Relaxed point defects in ZnCdS2 (Pna21)

Each is one defect in a periodic cell, named by the atoms that it adds and removes. Nearby atoms may have rearranged, and its site needn't be the most stable one. Unless it was free, the lattice is the bulk crystal's, which may come from another functional.

Li in place of one Zn atom (Cd12LiS24Zn11, charge +1), relaxed in r2SCAN:
48
Lattice="-6.865 0 6.5031 0 -7.9869 6.5031 6.865 7.9869 6.5031" pbc="T T T"
S 0.484 0.87 2.465
Zn -0.528 -0.998 3.269
S -0.432 -0.931 5.604
S 2.997 4.934 5.606
S -3.882 1.091 5.745
S 2.789 1.112 5.852
S -0.567 2.964 5.853
Zn 0.538 1.029 6.48
Zn 3.927 3.024 6.523
Cd -2.772 -0.979 6.572
Cd 0.925 -2.677 6.69
S -2.925 -4.896 8.756
S 0.394 0.892 8.809
S 3.814 3.127 8.834
S -2.994 3.103 8.852
S 4.041 -1.109 9.005
S 4.12 6.862 9.047
S -6.214 -2.939 9.122
S 0.641 -2.914 9.119
S -2.798 -1.125 9.089
S 0.602 5.223 9.201
Cd 6.199 2.938 9.62
Zn -3.942 -3.038 9.732
Cd 2.763 0.971 9.682
Cd -0.62 3.04 9.704
Cd -3.972 -6.993 9.761
Cd -0.608 -5.05 9.812
Zn 2.898 -3 9.786
Zn -0.571 -1.011 9.752
Cd -4.039 0.985 9.817
Zn 2.865 5.035 9.76
S 6.099 -0.035 11.953
S -3.828 -3.187 12.056
S -0.485 -0.936 12.074
S 6.021 2.076 12.068
S 3.117 4.843 12.089
S 2.595 1.097 12.215
S -0.715 2.936 12.266
Zn 0.407 0.999 12.916
Zn 3.922 2.812 12.95
Zn -2.791 -5.049 13.039
Cd -2.824 -1.012 12.961
Cd 3.909 -0.906 13.049
Cd 0.658 -2.942 13.13
Li -5.927 -6.994 13.246
Cd 0.92 4.546 13.199
S 0.548 0.93 15.223
Zn -0.62 -0.81 16.158

Li in place of one Zn atom (Cd24LiS48Zn23, charge -1), relaxed in r2SCAN:
96
Lattice="-6.865 -7.9869 -6.5031 -6.865 7.9869 -6.5031 13.73 0 -6.5031" pbc="T T T"
S 0.448 0.87 -17.14
Zn 2.89 -2.984 -16.265
Cd -4.029 0.988 -16.265
Cd 2.78 0.979 -16.27
Zn -0.532 -0.989 -16.239
S 2.935 -3.077 -13.925
S -7.307 -0.9 -13.922
S -0.48 -0.896 -13.894
S 2.968 4.89 -13.918
S -4.094 1.109 -13.712
S 2.766 1.108 -13.703
S -0.669 2.889 -13.7
Zn 3.979 -4.963 -13.021
Cd 0.591 -3.007 -12.988
Cd -9.694 -0.955 -13.008
Cd -2.84 -0.989 -12.99
Cd 4.049 -0.982 -13.016
Zn -6.326 1.007 -13.009
Zn 0.536 1.008 -13.009
Zn -2.891 2.985 -13.001
Zn 3.967 2.991 -13.014
Cd 0.61 4.977 -13.007
S 0.461 -7.097 -10.672
S -2.973 -4.89 -10.676
S 3.889 -4.879 -10.671
S -6.407 0.889 -10.675
S 0.46 0.894 -10.667
S 7.331 0.886 -10.67
S -9.834 3.098 -10.667
S -2.976 3.097 -10.667
S 3.894 3.102 -10.672
S -6.198 -2.894 -10.454
S 7.524 -2.898 -10.452
S -9.626 -1.109 -10.453
S 4.102 -1.108 -10.46
S 0.665 5.097 -10.456
S 7.521 5.099 -10.454
S 4.095 6.875 -10.455
S 0.664 -2.889 -10.441
S -2.771 -1.108 -10.445
Cd 6.272 -5.026 -9.765
Zn 2.903 -2.993 -9.753
Zn 9.756 -2.996 -9.753
Zn 6.337 -1.018 -9.758
Cd 2.826 0.985 -9.753
Cd 6.265 3.006 -9.757
Zn 2.898 5.002 -9.755
Cd -7.483 -4.989 -9.704
Cd -0.617 -4.988 -9.744
Zn -3.971 -2.999 -9.744
Zn -7.403 -1.014 -9.749
Zn -0.537 -1.004 -9.75
Cd -4.052 0.985 -9.745
Cd 9.699 0.987 -9.736
Cd -7.482 3.007 -9.742
Cd -0.612 3.008 -9.745
Zn -3.967 4.999 -9.741
Zn -0.536 6.98 -9.749
S -3.892 -3.108 -7.415
S 2.987 -3.098 -7.419
S -7.312 -0.892 -7.416
S -0.459 -0.884 -7.419
S 6.407 -0.888 -7.42
S -3.891 4.891 -7.412
S 2.97 4.878 -7.42
S -4.042 -6.873 -7.207
S -7.568 -5.07 -7.206
S -0.634 -5.084 -7.203
S -4.098 1.111 -7.202
S 2.763 1.104 -7.207
S 9.633 1.116 -7.195
S -7.528 2.882 -7.198
S -0.667 2.883 -7.203
S 6.194 2.881 -7.206
Li -6.315 -6.973 -6.504
Zn -2.879 -5.025 -6.512
Cd -6.278 -3.047 -6.505
Cd 0.623 -2.994 -6.497
Cd -2.833 -0.994 -6.502
Cd 4.048 -0.982 -6.491
Cd 10.954 -0.972 -6.512
Zn -6.331 1.007 -6.503
Zn 0.536 1.007 -6.477
Zn 7.411 1.009 -6.505
Zn -2.902 2.998 -6.501
Zn 3.967 2.982 -6.5
Cd -6.28 5.013 -6.512
Cd 0.607 4.974 -6.488
S 0.455 0.883 -4.161
S -2.976 3.101 -4.172
S 0.674 -2.9 -3.96
S -2.78 -1.11 -3.963
S 4.101 -1.109 -3.954
Zn -0.551 -1.031 -3.225
Cd 2.814 0.985 -3.201
S -0.465 -0.915 -0.941
